Relaxed structures from a DFT study of the Al vacancy at the threading edge (a-type) dislocation in AlN (P63mc)

They can include metastable forms and reference structures, such as a clean host or a free molecule. Learned potentials proposed many of the starting structures, and made any amorphous part.

The defect in the dipole's cell (Al339N340, charge -1, net moment 2 μB), relaxed in r2SCAN:
679
Lattice="26.4386 0 -0.0002 1.6211 26.9622 -0.0001 0 0 9.9566" pbc="T T T"
N 9 9.064 1.825
N 22.239 16.21 1.837
N 23.625 18.951 1.83
N 22.159 0.146 1.895
N 18.885 0.19 1.899
N 25.453 0.238 1.897
N 2.34 0.411 1.897
N 15.556 0.385 1.896
N 5.66 0.59 1.899
N 12.235 0.59 1.899
N 8.948 0.677 1.901
N 20.544 2.82 1.895
N 23.778 2.823 1.895
N 0.608 2.92 1.897
N 17.297 2.913 1.898
N 3.923 3.09 1.899
N 13.991 3.1 1.9
N 7.283 3.303 1.902
N 10.634 3.318 1.904
N 18.992 5.529 1.895
N 22.169 5.478 1.893
N 25.356 5.51 1.894
N 2.14 5.628 1.899
N 15.787 5.66 1.901
N 5.433 5.843 1.907
N 12.5 5.886 1.91
N 8.979 6.253 1.935
N 20.659 8.196 1.886
N 23.721 8.175 1.885
N 17.622 8.31 1.887
N 26.778 8.255 1.886
N 3.345 8.438 1.883
N 14.643 8.502 1.884
N 6.23 8.725 1.861
N 11.777 8.78 1.86
N 22.205 10.882 1.877
N 25.193 10.915 1.877
N 19.229 10.984 1.879
N 1.705 11.09 1.88
N 16.3 11.189 1.883
N 4.61 11.346 1.876
N 13.395 11.409 1.875
N 7.501 11.611 1.862
N 10.496 11.632 1.861
N 20.745 13.633 1.868
N 23.697 13.569 1.864
N 26.621 13.739 1.873
N 17.852 13.889 1.881
N 3.083 13.997 1.879
N 14.927 14.076 1.879
N 6.006 14.222 1.875
N 8.999 14.31 1.873
N 11.996 14.257 1.874
N 25.123 16.359 1.857
N 19.408 16.595 1.883
N 1.559 16.653 1.877
N 16.461 16.752 1.878
N 4.494 16.862 1.879
N 13.509 16.912 1.879
N 7.487 16.976 1.879
N 10.506 16.991 1.879
N 21.066 19.312 1.857
N 26.387 19.295 1.87
N 18.081 19.414 1.868
N 2.891 19.495 1.879
N 5.916 19.622 1.883
N 15.09 19.563 1.881
N 8.98 19.677 1.884
N 12.047 19.657 1.884
N 24.052 21.765 1.898
N 27.38 22.027 1.891
N 4.171 22.201 1.89
N 16.857 22.154 1.879
N 7.361 22.308 1.89
N 10.528 22.338 1.89
N 13.683 22.288 1.89
N 22.134 24.406 1.897
N 25.487 24.502 1.9
N 18.747 24.623 1.88
N 2.392 24.704 1.895
N 5.685 24.874 1.895
N 15.419 24.851 1.896
N 8.937 24.973 1.896
N 12.167 24.968 1.896
Al 22.231 17.936 2.439
Al 18.904 2.002 2.474
Al 22.158 1.956 2.474
Al 25.427 2.038 2.475
Al 2.296 2.201 2.477
Al 15.609 2.182 2.475
Al 5.633 2.39 2.478
Al 12.281 2.392 2.478
Al 8.96 2.487 2.478
Al 20.568 4.62 2.478
Al 23.767 4.621 2.478
Al 0.551 4.712 2.48
Al 17.363 4.713 2.479
Al 3.824 4.875 2.483
Al 14.103 4.891 2.482
Al 7.176 5.088 2.505
Al 10.741 5.11 2.5
Al 19.103 7.327 2.483
Al 22.183 7.274 2.481
Al 25.274 7.305 2.482
Al 1.909 7.418 2.486
Al 16.058 7.456 2.485
Al 4.916 7.609 2.488
Al 13.079 7.652 2.488
Al 7.758 7.916 2.492
Al 10.269 7.956 2.5
Al 20.689 9.989 2.481
Al 23.707 9.965 2.48
Al 26.718 10.047 2.482
Al 17.704 10.111 2.482
Al 3.24 10.234 2.482
Al 14.77 10.307 2.481
Al 6.144 10.504 2.478
Al 11.872 10.554 2.479
Al 9.005 10.763 2.477
Al 22.205 12.662 2.476
Al 25.199 12.695 2.478
Al 19.233 12.775 2.479
Al 1.703 12.883 2.479
Al 16.329 12.999 2.478
Al 4.611 13.136 2.479
Al 13.411 13.198 2.479
Al 7.523 13.363 2.482
Al 10.488 13.383 2.481
Al 23.712 15.33 2.471
Al 20.728 15.407 2.475
Al 26.634 15.522 2.475
Al 17.876 15.705 2.475
Al 3.087 15.792 2.479
Al 14.944 15.873 2.478
Al 6.019 15.998 2.481
Al 11.992 16.033 2.48
Al 9.002 16.081 2.481
Al 25.087 18.124 2.465
Al 1.48 18.449 2.476
Al 19.518 18.437 2.461
Al 4.437 18.648 2.479
Al 16.549 18.551 2.471
Al 13.55 18.701 2.477
Al 7.463 18.758 2.479
Al 10.512 18.774 2.479
Al 22.69 20.47 2.469
Al 25.839 21.028 2.456
Al 18.354 21.159 2.5
Al 2.614 21.266 2.467
Al 5.798 21.404 2.473
Al 12.098 21.444 2.475
Al 15.238 21.352 2.464
Al 8.956 21.462 2.475
Al 23.844 23.568 2.467
Al 20.388 23.739 2.49
Al 27.214 23.805 2.468
Al 17.024 23.921 2.463
Al 4.079 23.984 2.472
Al 7.333 24.096 2.474
Al 10.552 24.127 2.475
Al 13.768 24.072 2.473
Al 22.138 26.254 2.467
Al 25.443 26.311 2.47
Al 18.798 26.427 2.461
Al 2.334 26.492 2.473
Al 15.477 26.64 2.473
Al 5.654 26.665 2.474
Al 8.94 26.77 2.475
Al 12.197 26.765 2.475
N 20.103 21.901 2.687
N 7.724 7.834 4.346
N 10.298 7.857 4.349
N 9.007 10.732 4.334
N 23.724 15.297 4.344
N 22.222 17.867 4.303
N 25.092 18.097 4.333
N 18.904 2.033 4.386
N 22.162 1.982 4.385
N 25.431 2.064 4.385
N 2.299 2.232 4.387
N 15.601 2.225 4.386
N 5.638 2.419 4.392
N 12.273 2.424 4.393
N 8.959 2.513 4.393
N 20.571 4.635 4.382
N 23.768 4.637 4.382
N 0.55 4.731 4.383
N 17.366 4.73 4.385
N 3.821 4.898 4.388
N 14.105 4.916 4.39
N 7.196 5.125 4.396
N 10.727 5.142 4.398
N 19.109 7.323 4.375
N 22.184 7.274 4.375
N 25.272 7.305 4.374
N 1.897 7.412 4.373
N 16.073 7.444 4.374
N 4.887 7.586 4.367
N 13.111 7.625 4.368
N 20.686 9.976 4.369
N 23.71 9.955 4.369
N 26.725 10.033 4.369
N 17.697 10.09 4.371
N 3.248 10.215 4.369
N 14.766 10.283 4.371
N 6.149 10.476 4.36
N 11.868 10.522 4.359
N 22.203 12.643 4.361
N 19.216 12.746 4.364
N 25.213 12.674 4.361
N 1.721 12.861 4.367
N 16.315 12.97 4.37
N 4.627 13.114 4.367
N 13.396 13.173 4.367
N 7.533 13.342 4.357
N 10.481 13.362 4.357
N 20.707 15.367 4.351
N 26.651 15.5 4.359
N 17.861 15.672 4.367
N 3.101 15.77 4.368
N 14.927 15.848 4.369
N 6.028 15.981 4.366
N 11.981 16.016 4.366
N 9.001 16.067 4.365
N 1.478 18.429 4.366
N 19.506 18.394 4.359
N 16.533 18.525 4.366
N 4.437 18.638 4.372
N 13.538 18.688 4.372
N 7.46 18.752 4.373
N 10.505 18.767 4.373
N 22.69 20.518 4.389
N 25.83 21.039 4.387
N 18.238 21.166 4.396
N 2.608 21.273 4.383
N 5.793 21.412 4.381
N 12.085 21.448 4.379
N 15.2 21.355 4.372
N 8.949 21.469 4.38
N 23.835 23.599 4.391
N 27.212 23.832 4.385
N 20.337 23.887 4.401
N 4.078 24.008 4.384
N 17.01 23.972 4.38
N 7.332 24.116 4.384
N 10.549 24.144 4.384
N 13.76 24.095 4.384
N 22.142 26.292 4.385
N 25.446 26.341 4.387
N 2.338 26.525 4.386
N 18.778 26.506 4.376
N 5.658 26.694 4.387
N 15.467 26.682 4.386
N 8.941 26.795 4.388
N 12.193 26.791 4.388
Al 19.873 22.071 4.798
Al 5.423 5.852 4.944
Al 12.516 5.894 4.942
Al 8.992 6.309 4.865
Al 9.003 9.006 4.947
Al 23.579 18.911 4.944
Al 18.873 0.219 4.956
Al 22.158 0.173 4.961
Al 25.454 0.265 4.962
Al 2.341 0.44 4.964
Al 15.545 0.428 4.963
Al 5.663 0.614 4.963
Al 12.234 0.612 4.963
Al 8.951 0.694 4.963
Al 20.543 2.838 4.962
Al 23.779 2.843 4.963
Al 0.608 2.944 4.963
Al 17.295 2.935 4.961
Al 3.923 3.116 4.962
Al 13.99 3.127 4.961
Al 7.285 3.33 4.956
Al 10.635 3.34 4.956
Al 18.997 5.537 4.963
Al 22.17 5.487 4.964
Al 25.352 5.522 4.963
Al 2.132 5.64 4.96
Al 15.798 5.668 4.959
Al 20.659 8.193 4.968
Al 23.72 8.174 4.968
Al 17.625 8.302 4.968
Al 26.776 8.251 4.968
Al 3.34 8.425 4.968
Al 14.651 8.485 4.968
Al 6.234 8.693 4.96
Al 11.774 8.743 4.961
Al 22.202 10.873 4.969
Al 25.199 10.905 4.97
Al 19.221 10.97 4.969
Al 1.715 11.075 4.969
Al 16.292 11.171 4.967
Al 4.623 11.325 4.967
Al 13.386 11.386 4.968
Al 7.515 11.584 4.965
Al 10.488 11.605 4.966
Al 20.732 13.614 4.968
Al 23.702 13.553 4.968
Al 26.633 13.724 4.967
Al 17.838 13.869 4.965
Al 3.099 13.977 4.967
Al 14.916 14.058 4.969
Al 6.022 14.203 4.969
Al 11.986 14.239 4.969
Al 9.002 14.295 4.968
Al 22.232 16.183 4.958
Al 25.122 16.343 4.963
Al 1.564 16.634 4.966
Al 19.395 16.566 4.959
Al 16.455 16.74 4.97
Al 4.501 16.847 4.97
Al 13.504 16.899 4.97
Al 7.491 16.967 4.97
Al 10.506 16.983 4.97
Al 21.095 19.159 5.003
Al 26.353 19.272 4.968
Al 18.079 19.402 4.987
Al 2.875 19.484 4.972
Al 5.91 19.619 4.971
Al 15.095 19.558 4.969
Al 8.98 19.676 4.97
Al 12.05 19.653 4.97
Al 24.038 21.764 4.961
Al 27.367 22.038 4.963
Al 4.165 22.214 4.967
Al 16.804 22.174 4.995
Al 7.36 22.318 4.968
Al 10.529 22.345 4.968
Al 13.681 22.292 4.97
Al 22.122 24.459 4.964
Al 25.481 24.527 4.96
Al 2.388 24.729 4.964
Al 18.693 24.722 4.986
Al 5.686 24.895 4.965
Al 15.416 24.876 4.964
Al 8.94 24.989 4.966
Al 12.17 24.983 4.966
N 19.976 21.988 6.64
N 6.23 8.725 6.839
N 11.777 8.781 6.838
N 9 9.064 6.803
N 7.501 11.611 6.84
N 10.496 11.633 6.84
N 20.745 13.628 6.846
N 23.699 13.564 6.842
N 22.243 16.195 6.815
N 25.125 16.356 6.837
N 23.628 18.937 6.801
N 26.389 19.295 6.849
N 18.086 19.404 6.848
N 22.156 0.147 6.877
N 18.881 0.196 6.876
N 25.453 0.239 6.876
N 2.339 0.411 6.875
N 15.549 0.401 6.878
N 5.659 0.59 6.877
N 12.232 0.595 6.878
N 8.948 0.677 6.879
N 20.544 2.822 6.874
N 23.777 2.823 6.874
N 0.608 2.92 6.875
N 17.296 2.917 6.877
N 3.923 3.09 6.877
N 13.988 3.106 6.879
N 7.282 3.303 6.88
N 10.633 3.319 6.882
N 18.992 5.53 6.873
N 22.169 5.478 6.871
N 25.356 5.51 6.873
N 2.14 5.628 6.877
N 15.786 5.661 6.879
N 5.433 5.843 6.885
N 12.498 5.888 6.888
N 8.979 6.253 6.913
N 20.659 8.196 6.864
N 23.721 8.174 6.864
N 17.622 8.31 6.865
N 26.778 8.254 6.864
N 3.345 8.437 6.862
N 14.642 8.502 6.863
N 22.205 10.88 6.855
N 25.194 10.913 6.855
N 19.229 10.982 6.857
N 1.705 11.09 6.858
N 16.3 11.189 6.861
N 4.61 11.346 6.854
N 13.395 11.409 6.854
N 26.621 13.738 6.851
N 17.85 13.886 6.859
N 3.083 13.997 6.857
N 14.927 14.077 6.857
N 6.006 14.222 6.853
N 8.999 14.31 6.851
N 11.995 14.257 6.853
N 19.402 16.58 6.855
N 1.56 16.653 6.855
N 16.46 16.756 6.857
N 4.494 16.862 6.857
N 13.508 16.912 6.858
N 7.487 16.976 6.857
N 10.506 16.991 6.857
N 21.073 19.229 6.872
N 2.892 19.495 6.857
N 5.916 19.622 6.861
N 15.091 19.565 6.86
N 8.98 19.677 6.862
N 12.047 19.656 6.862
N 24.061 21.763 6.877
N 27.381 22.026 6.869
N 4.171 22.201 6.869
N 16.826 22.169 6.87
N 7.361 22.308 6.869
N 10.527 22.338 6.869
N 13.681 22.286 6.869
N 22.14 24.413 6.869
N 25.488 24.502 6.877
N 2.392 24.704 6.873
N 18.699 24.676 6.879
N 5.685 24.874 6.873
N 15.408 24.861 6.871
N 8.936 24.973 6.874
N 12.165 24.969 6.874
Al 20.341 23.635 7.35
Al 22.247 17.91 7.444
Al 25.09 18.123 7.444
Al 22.681 20.459 7.418
Al 25.839 21.028 7.436
Al 18.442 21.207 7.431
Al 2.615 21.266 7.446
Al 23.836 23.571 7.435
Al 27.213 23.805 7.445
Al 4.078 23.984 7.45
Al 22.127 26.24 7.443
Al 25.44 26.31 7.447
Al 18.905 2.003 7.452
Al 22.156 1.955 7.451
Al 25.427 2.037 7.453
Al 2.296 2.201 7.455
Al 15.606 2.189 7.456
Al 5.633 2.39 7.456
Al 12.279 2.394 7.457
Al 8.96 2.488 7.456
Al 20.568 4.62 7.456
Al 23.766 4.621 7.456
Al 0.551 4.712 7.458
Al 17.363 4.714 7.457
Al 3.824 4.875 7.461
Al 14.102 4.894 7.461
Al 7.176 5.088 7.484
Al 10.74 5.112 7.479
Al 19.103 7.328 7.461
Al 22.183 7.274 7.459
Al 25.274 7.304 7.461
Al 1.909 7.418 7.464
Al 16.058 7.456 7.464
Al 4.916 7.608 7.466
Al 13.078 7.652 7.466
Al 7.758 7.916 7.47
Al 10.27 7.957 7.478
Al 20.689 9.989 7.459
Al 23.708 9.964 7.459
Al 26.719 10.046 7.461
Al 17.703 10.11 7.461
Al 3.24 10.234 7.46
Al 14.77 10.307 7.459
Al 6.144 10.504 7.456
Al 11.872 10.554 7.457
Al 9.005 10.763 7.455
Al 22.205 12.66 7.455
Al 25.201 12.693 7.456
Al 19.232 12.773 7.458
Al 1.704 12.883 7.457
Al 16.328 12.997 7.457
Al 4.611 13.136 7.457
Al 13.41 13.199 7.458
Al 7.523 13.363 7.46
Al 10.488 13.384 7.46
Al 23.717 15.322 7.45
Al 20.726 15.401 7.453
Al 26.636 15.521 7.454
Al 17.873 15.701 7.455
Al 3.087 15.792 7.457
Al 14.944 15.875 7.458
Al 6.019 15.997 7.46
Al 11.992 16.034 7.459
Al 9.002 16.081 7.46
Al 1.481 18.449 7.455
Al 19.51 18.414 7.46
Al 4.438 18.648 7.457
Al 16.555 18.56 7.463
Al 13.552 18.702 7.457
Al 7.463 18.758 7.457
Al 10.513 18.774 7.457
Al 5.798 21.404 7.451
Al 12.098 21.443 7.455
Al 15.24 21.351 7.464
Al 8.955 21.462 7.454
Al 17.011 23.932 7.451
Al 7.333 24.096 7.452
Al 10.551 24.127 7.453
Al 13.766 24.072 7.451
Al 18.792 26.443 7.46
Al 2.334 26.492 7.451
Al 15.474 26.645 7.453
Al 5.654 26.665 7.452
Al 8.94 26.77 7.453
Al 12.196 26.765 7.453
N 4.886 7.586 9.345
N 13.111 7.623 9.346
N 7.724 7.834 9.325
N 10.298 7.857 9.327
N 20.686 9.975 9.348
N 23.71 9.955 9.347
N 26.725 10.033 9.347
N 17.697 10.089 9.349
N 3.247 10.215 9.347
N 14.766 10.282 9.349
N 6.149 10.476 9.338
N 11.868 10.522 9.337
N 9.007 10.732 9.312
N 22.203 12.643 9.34
N 19.217 12.746 9.343
N 25.212 12.675 9.34
N 1.721 12.862 9.345
N 16.315 12.97 9.349
N 4.627 13.114 9.345
N 13.396 13.172 9.345
N 7.533 13.342 9.335
N 10.481 13.362 9.335
N 23.721 15.3 9.324
N 20.707 15.366 9.33
N 26.649 15.5 9.337
N 17.865 15.67 9.348
N 3.1 15.77 9.346
N 14.929 15.846 9.348
N 6.028 15.981 9.345
N 11.982 16.016 9.345
N 9.002 16.067 9.344
N 22.214 17.878 9.303
N 25.087 18.1 9.313
N 1.478 18.428 9.344
N 19.509 18.379 9.349
N 22.695 20.519 9.338
N 18.279 21.145 9.289
N 20.403 23.95 9.266
N 18.903 2.025 9.365
N 22.161 1.979 9.364
N 25.431 2.064 9.363
N 2.299 2.232 9.365
N 15.605 2.214 9.368
N 5.638 2.419 9.37
N 12.274 2.422 9.372
N 8.96 2.513 9.372
N 20.571 4.633 9.361
N 23.768 4.636 9.36
N 0.55 4.731 9.362
N 17.366 4.727 9.363
N 3.821 4.898 9.367
N 14.107 4.912 9.369
N 7.196 5.125 9.374
N 10.728 5.141 9.377
N 19.109 7.323 9.353
N 22.184 7.273 9.353
N 25.272 7.305 9.353
N 1.897 7.412 9.351
N 16.073 7.443 9.352
N 16.537 18.519 9.354
N 4.437 18.638 9.35
N 13.541 18.688 9.351
N 7.461 18.752 9.351
N 10.507 18.768 9.351
N 25.833 21.039 9.367
N 2.609 21.273 9.362
N 5.793 21.412 9.359
N 12.087 21.448 9.359
N 15.209 21.356 9.366
N 8.95 21.469 9.358
N 23.849 23.597 9.368
N 27.215 23.832 9.363
N 4.079 24.008 9.363
N 17.005 23.966 9.364
N 7.333 24.116 9.362
N 10.549 24.144 9.362
N 13.759 24.094 9.362
N 22.141 26.281 9.366
N 25.448 26.34 9.365
N 2.338 26.525 9.364
N 18.791 26.472 9.373
N 5.658 26.694 9.366
N 15.468 26.675 9.367
N 8.941 26.795 9.366
N 12.193 26.79 9.366
Al 8.993 6.309 9.844
Al 18.874 0.209 9.937
Al 22.162 0.171 9.936
Al 25.455 0.265 9.939
Al 2.341 0.44 9.942
Al 15.551 0.409 9.94
Al 5.663 0.614 9.942
Al 12.236 0.609 9.941
Al 8.952 0.694 9.941
Al 20.541 2.835 9.94
Al 23.778 2.842 9.941
Al 0.608 2.944 9.941
Al 17.296 2.931 9.94
Al 3.923 3.116 9.94
Al 13.992 3.121 9.94
Al 7.285 3.33 9.934
Al 10.636 3.339 9.934
Al 18.997 5.536 9.941
Al 22.169 5.486 9.942
Al 25.352 5.522 9.941
Al 2.132 5.64 9.938
Al 15.799 5.667 9.937
Al 5.423 5.852 9.922
Al 12.518 5.892 9.921
Al 20.659 8.193 9.946
Al 23.72 8.174 9.946
Al 17.625 8.301 9.946
Al 26.776 8.251 9.946
Al 3.34 8.425 9.947
Al 14.651 8.484 9.946
Al 6.234 8.693 9.938
Al 11.774 8.742 9.939
Al 9.003 9.006 9.925
Al 22.202 10.873 9.947
Al 25.198 10.905 9.948
Al 19.221 10.97 9.947
Al 1.715 11.075 9.947
Al 16.293 11.17 9.946
Al 4.623 11.325 9.945
Al 13.387 11.386 9.946
Al 7.515 11.584 9.944
Al 10.489 11.605 9.944
Al 20.732 13.616 9.946
Al 23.7 13.555 9.946
Al 26.632 13.725 9.946
Al 17.84 13.87 9.943
Al 3.099 13.977 9.946
Al 14.917 14.057 9.947
Al 6.022 14.203 9.947
Al 11.987 14.239 9.947
Al 9.003 14.295 9.946
Al 22.228 16.191 9.937
Al 25.12 16.346 9.94
Al 1.564 16.634 9.945
Al 19.4 16.574 9.938
Al 16.459 16.74 9.946
Al 4.501 16.847 9.949
Al 13.506 16.9 9.948
Al 7.491 16.967 9.948
Al 10.507 16.983 9.948
Al 23.571 18.919 9.924
Al 21.086 19.254 9.915
Al 26.352 19.273 9.946
Al 18.102 19.441 9.926
Al 2.874 19.484 9.95
Al 5.911 19.619 9.949
Al 15.104 19.559 9.945
Al 8.98 19.676 9.949
Al 12.053 19.654 9.948
Al 24.032 21.757 9.927
Al 27.368 22.037 9.941
Al 16.889 22.143 9.92
Al 4.165 22.213 9.945
Al 7.361 22.318 9.946
Al 10.531 22.345 9.946
Al 13.69 22.291 9.946
Al 22.16 24.439 9.932
Al 25.487 24.525 9.937
Al 18.712 24.639 9.928
Al 2.39 24.729 9.942
Al 5.686 24.895 9.944
Al 15.421 24.864 9.942
Al 8.941 24.989 9.944
Al 12.172 24.981 9.943
